Relaxed crystal structures

K2CrSe2 (Immm), relaxed in r2SCAN:
{"group": "Immm", "cell": {"a": 3.81, "b": 7.647, "c": 9.684}, "sites": [["Cr", "2a", 0, 0, 0], ["Se", "4h", 0, 0.2768, 0.5], ["K", "4j", 0.5, 0, 0.3157]]}

Na2CrSe2 (C2/m), relaxed in r2SCAN:
{"group": "C2/m", "cell": {"a": 9.951, "b": 3.802, "c": 6.621, "beta": 101.53}, "sites": [["Cr", "2a", 0, 0, 0], ["Se", "4i", 0.6132, 0, 0.2309], ["Na", "4i", 0.3356, 0, 0.3143]]}

Cs2CrSe2 (Immm), relaxed in r2SCAN:
{"group": "Immm", "cell": {"a": 3.88, "b": 8.106, "c": 10.811}, "sites": [["Cr", "2a", 0, 0, 0], ["Se", "4h", 0, 0.2904, 0.5], ["Cs", "4j", 0.5, 0, 0.3153]]}

KCrSe (Cmcm), relaxed in r2SCAN:
{"group": "Cmcm", "cell": {"a": 6.672, "b": 8.613, "c": 6.125}, "sites": [["Cr", "4a", 0, 0, 0], ["Se", "4c", 0, 0.2283, 0.25], ["K", "4c", 0, 0.6305, 0.25]]}

CdCrSe2 (Cm), relaxed in r2SCAN:
{"group": "Cm", "cell": {"a": 7.627, "b": 3.765, "c": 6.78, "beta": 97.59}, "sites": [["Cr", "2a", 0, 0, 0], ["Se", "2a", 0.6059, 0, 0.2666], ["Se", "2a", 0.3085, 0, 0.8368], ["Cd", "2a", 0.3311, 0, 0.4617]]}

NaCrSe (P4/nmm), relaxed in r2SCAN:
{"group": "P4/nmm", "origin": 2, "cell": {"a": 4.147, "c": 7.113}, "sites": [["Cr", "2a", 0.75, 0.25, 0], ["Se", "2c", 0.25, 0.25, 0.2311], ["Na", "2c", 0.25, 0.25, 0.6515]]}

LiCrSe (P4/nmm), relaxed in r2SCAN:
{"group": "P4/nmm", "origin": 2, "cell": {"a": 4.238, "c": 6.081}, "sites": [["Cr", "2a", 0.75, 0.25, 0], ["Se", "2c", 0.25, 0.25, 0.257], ["Li", "2b", 0.75, 0.25, 0.5]]}
